Relaxed surfaces of Ga3Re2 (I4/mmm)

Miller indices refer to the conventional cell with roughly a = 3.1 Å, c = 14.8 Å. A slab's termination, or an adsorbate's site, needn't be the most stable one. Unless it was free, the lattice is the bulk crystal's, which may come from another functional.

A (001) slab (6 Ga and 4 Re atoms), relaxed in RPBE:
10
Lattice="3.2378 0 0 0 3.2378 0 0 0 27.3937" pbc="T T F"
Ga 0 0 7.407
Re 1.619 1.619 8.692
Ga 0 0 10.143
Re 1.619 1.619 11.518
Ga 0 0 12.961
Ga 1.619 1.619 14.433
Re 0 0 15.875
Ga 1.619 1.619 17.251
Re 0 0 18.701
Ga 1.619 1.619 19.986

A (001) slab with H added as an adsorbate (24 Ga, 1 H and 16 Re atoms), relaxed in RPBE with the first 20 atoms held:
41
Lattice="6.4756 0 0 0 6.4756 0 0 0 27.3937" pbc="T T F"
Ga 0 0 6.157
Ga 3.238 0 6.157
Ga 0 3.238 6.157
Ga 3.238 3.238 6.157
Re 1.619 1.619 7.442
Re 4.857 1.619 7.442
Re 1.619 4.857 7.442
Re 4.857 4.857 7.442
Ga 0 0 8.893
Ga 3.238 0 8.893
Ga 0 3.238 8.893
Ga 3.238 3.238 8.893
Re 1.619 1.619 10.268
Re 4.857 1.619 10.268
Re 1.619 4.857 10.268
Re 4.857 4.857 10.268
Ga 0 0 11.711
Ga 3.238 0 11.711
Ga 0 3.238 11.711
Ga 3.238 3.238 11.711
Ga 1.619 1.619 13.192
Ga 4.857 1.619 13.186
Ga 1.619 4.857 13.186
Ga 4.857 4.857 13.184
Re 3.244 3.244 14.634
Re 6.47 3.244 14.634
Re 3.244 6.47 14.634
Re 6.47 6.47 14.634
Ga 1.619 1.619 16.008
Ga 4.857 1.619 16.004
Ga 1.619 4.857 16.004
Ga 4.857 4.857 16.027
Re 0.039 0.039 17.446
Re 3.199 0.039 17.446
Re 0.039 3.199 17.446
Re 3.199 3.199 17.446
Ga 4.857 1.619 18.729
Ga 1.619 4.857 18.729
Ga 4.857 4.857 18.684
Ga 1.619 1.619 19.046
H 1.619 1.619 20.619

A (001) slab with H added as an adsorbate (24 Ga, 1 H and 16 Re atoms), relaxed in RPBE with the first 20 atoms held:
41
Lattice="6.4756 0 0 0 6.4756 0 0 0 27.3937" pbc="T T F"
Ga 0 0 6.157
Ga 3.238 0 6.157
Ga 0 3.238 6.157
Ga 3.238 3.238 6.157
Re 1.619 1.619 7.442
Re 4.857 1.619 7.442
Re 1.619 4.857 7.442
Re 4.857 4.857 7.442
Ga 0 0 8.893
Ga 3.238 0 8.893
Ga 0 3.238 8.893
Ga 3.238 3.238 8.893
Re 1.619 1.619 10.268
Re 4.857 1.619 10.268
Re 1.619 4.857 10.268
Re 4.857 4.857 10.268
Ga 0 0 11.711
Ga 3.238 0 11.711
Ga 0 3.238 11.711
Ga 3.238 3.238 11.711
Ga 1.6 1.614 13.214
Ga 4.876 1.617 13.212
Ga 1.6 4.861 13.214
Ga 4.876 4.859 13.212
Re 3.239 3.238 14.47
Re 3.24 0 14.59
Re 6.472 0 14.68
Re 0.002 3.238 14.848
Ga 1.863 1.695 16.109
Ga 4.617 1.693 16.109
Ga 1.863 4.781 16.109
Ga 4.617 4.783 16.109
Re 0.006 0 17.085
Re 0 3.238 17.369
Re 3.239 0 17.734
Re 3.248 3.238 18.038
Ga 1.469 1.535 18.872
Ga 5.015 1.527 18.872
Ga 1.469 4.941 18.872
Ga 5.015 4.949 18.872
H 3.242 3.238 19.73

A (001) slab (24 Ga and 16 Re atoms), relaxed in RPBE with the first 20 atoms held:
40
Lattice="6.4756 0 0 0 6.4756 0 0 0 27.3937" pbc="T T F"
Ga 0 0 6.157
Ga 3.238 0 6.157
Ga 0 3.238 6.157
Ga 3.238 3.238 6.157
Re 1.619 1.619 7.442
Re 4.857 1.619 7.442
Re 1.619 4.857 7.442
Re 4.857 4.857 7.442
Ga 0 0 8.893
Ga 3.238 0 8.893
Ga 0 3.238 8.893
Ga 3.238 3.238 8.893
Re 1.619 1.619 10.268
Re 4.857 1.619 10.268
Re 1.619 4.857 10.268
Re 4.857 4.857 10.268
Ga 0 0 11.711
Ga 3.238 0 11.711
Ga 0 3.238 11.711
Ga 3.238 3.238 11.711
Ga 1.619 1.619 13.191
Ga 4.856 1.619 13.191
Ga 1.619 4.856 13.191
Ga 4.856 4.856 13.191
Re 0 0 14.512
Re 3.239 3.238 14.514
Re 3.238 0 14.765
Re 0 3.238 14.765
Ga 1.619 1.619 16.036
Ga 4.859 1.619 16.036
Ga 1.619 4.856 16.036
Ga 4.859 4.857 16.036
Re 3.238 0 17.264
Re 0.001 3.238 17.265
Re 0 0 17.865
Re 3.236 3.238 17.864
Ga 1.619 1.618 18.877
Ga 4.856 1.619 18.875
Ga 1.619 4.857 18.877
Ga 4.856 4.856 18.875

A (001) slab with Cl added as an adsorbate (1 Cl, 24 Ga and 16 Re atoms), relaxed in RPBE with the first 20 atoms held:
41
Lattice="6.4756 0 0 0 6.4756 0 0 0 27.3937" pbc="T T F"
Ga 0 0 6.157
Ga 3.238 0 6.157
Ga 0 3.238 6.157
Ga 3.238 3.238 6.157
Re 1.619 1.619 7.442
Re 4.857 1.619 7.442
Re 1.619 4.857 7.442
Re 4.857 4.857 7.442
Ga 0 0 8.893
Ga 3.238 0 8.893
Ga 0 3.238 8.893
Ga 3.238 3.238 8.893
Re 1.619 1.619 10.268
Re 4.857 1.619 10.268
Re 1.619 4.857 10.268
Re 4.857 4.857 10.268
Ga 0 0 11.711
Ga 3.238 0 11.711
Ga 0 3.238 11.711
Ga 3.238 3.238 11.711
Ga 1.57 1.57 13.177
Ga 4.902 1.658 13.169
Ga 4.818 4.818 13.166
Ga 1.658 4.902 13.169
Re 3.338 0.085 14.643
Re 3.153 3.153 14.591
Re 0.085 3.338 14.643
Re 6.376 6.376 14.694
Ga 1.496 1.496 15.944
Ga 4.974 1.79 15.951
Ga 4.689 4.689 15.969
Ga 1.79 4.974 15.951
Re 3.494 0.317 17.513
Re 0.317 3.494 17.513
Re 6.209 6.209 17.453
Re 2.902 2.902 17.584
Ga 5.139 1.882 18.725
Ga 4.587 4.587 18.682
Ga 1.882 5.139 18.725
Ga 1.358 1.358 19.033
Cl 1.266 1.266 21.263

A (001) slab with Cl added as an adsorbate (1 Cl, 24 Ga and 16 Re atoms), relaxed in RPBE with the first 20 atoms held:
41
Lattice="6.4756 0 0 0 6.4756 0 0 0 27.3937" pbc="T T F"
Ga 0 0 6.157
Ga 3.238 0 6.157
Ga 0 3.238 6.157
Ga 3.238 3.238 6.157
Re 1.619 1.619 7.442
Re 4.857 1.619 7.442
Re 1.619 4.857 7.442
Re 4.857 4.857 7.442
Ga 0 0 8.893
Ga 3.238 0 8.893
Ga 0 3.238 8.893
Ga 3.238 3.238 8.893
Re 1.619 1.619 10.268
Re 4.857 1.619 10.268
Re 1.619 4.857 10.268
Re 4.857 4.857 10.268
Ga 0 0 11.711
Ga 3.238 0 11.711
Ga 0 3.238 11.711
Ga 3.238 3.238 11.711
Ga 1.563 1.619 13.214
Ga 4.913 1.619 13.214
Ga 1.65 4.857 13.169
Ga 4.825 4.857 13.169
Re 3.238 0.019 14.545
Re 3.238 3.219 14.545
Re 0 3.389 14.759
Re 0 6.325 14.759
Ga 1.648 1.619 15.999
Ga 4.827 1.619 15.998
Ga 1.88 4.857 16.072
Ga 4.596 4.857 16.073
Re 0.002 3.433 17.358
Re 0.002 6.281 17.358
Re 3.234 0.231 17.679
Re 3.234 3.007 17.679
Ga 1.759 4.857 18.798
Ga 4.717 4.857 18.794
Ga 1.364 1.619 18.911
Ga 5.117 1.619 18.885
Cl 0.046 1.619 21.003

A (001) slab (24 Ga and 16 Re atoms), relaxed in RPBE with the first 20 atoms held:
40
Lattice="6.4756 0 0 0 6.4756 0 0 0 27.3937" pbc="T T F"
Ga 0 0 6.157
Ga 3.238 0 6.157
Ga 0 3.238 6.157
Ga 3.238 3.238 6.157
Re 1.619 1.619 7.442
Re 4.857 1.619 7.442
Re 1.619 4.857 7.442
Re 4.857 4.857 7.442
Ga 0 0 8.893
Ga 3.238 0 8.893
Ga 0 3.238 8.893
Ga 3.238 3.238 8.893
Re 1.619 1.619 10.268
Re 4.857 1.619 10.268
Re 1.619 4.857 10.268
Re 4.857 4.857 10.268
Ga 0 0 11.711
Ga 3.238 0 11.711
Ga 0 3.238 11.711
Ga 3.238 3.238 11.711
Ga 1.554 1.554 13.182
Ga 4.922 1.641 13.183
Ga 4.834 4.834 13.164
Ga 1.641 4.922 13.183
Re 3.158 3.158 14.503
Re 3.322 0.107 14.68
Re 0.107 3.322 14.68
Re 6.38 6.38 14.753
Ga 4.669 4.669 15.894
Ga 1.532 1.532 15.975
Ga 4.921 1.84 15.999
Ga 1.84 4.921 15.999
Re 6.135 6.135 17.396
Re 3.473 0.271 17.465
Re 0.271 3.473 17.465
Re 2.761 2.761 17.884
Ga 4.511 4.511 18.643
Ga 5.123 1.818 18.815
Ga 1.818 5.123 18.815
Ga 1.207 1.207 19.136

A (001) slab with Cl added as an adsorbate (1 Cl, 24 Ga and 16 Re atoms), relaxed in RPBE with the first 20 atoms held:
41
Lattice="6.4756 0 0 0 6.4756 0 0 0 27.3937" pbc="T T F"
Ga 0 0 6.157
Ga 3.238 0 6.157
Ga 0 3.238 6.157
Ga 3.238 3.238 6.157
Re 1.619 1.619 7.442
Re 4.857 1.619 7.442
Re 1.619 4.857 7.442
Re 4.857 4.857 7.442
Ga 0 0 8.893
Ga 3.238 0 8.893
Ga 0 3.238 8.893
Ga 3.238 3.238 8.893
Re 1.619 1.619 10.268
Re 4.857 1.619 10.268
Re 1.619 4.857 10.268
Re 4.857 4.857 10.268
Ga 0 0 11.711
Ga 3.238 0 11.711
Ga 0 3.238 11.711
Ga 3.238 3.238 11.711
Ga 1.619 1.619 13.197
Ga 4.857 1.619 13.19
Ga 1.619 4.857 13.19
Ga 4.858 4.857 13.193
Re 0.001 0.001 14.522
Re 3.239 3.238 14.521
Re 6.473 3.24 14.76
Re 3.241 6.473 14.76
Ga 4.856 1.619 16.034
Ga 1.62 4.855 16.034
Ga 4.857 4.856 16.05
Ga 1.621 1.621 16.05
Re 3.213 0.024 17.267
Re 0.025 3.213 17.267
Re 0.034 0.032 17.763
Re 3.205 3.204 17.769
Ga 4.858 1.616 18.841
Ga 1.617 4.856 18.841
Ga 4.858 4.856 18.804
Ga 1.615 1.618 19.122
Cl 1.609 1.625 21.356
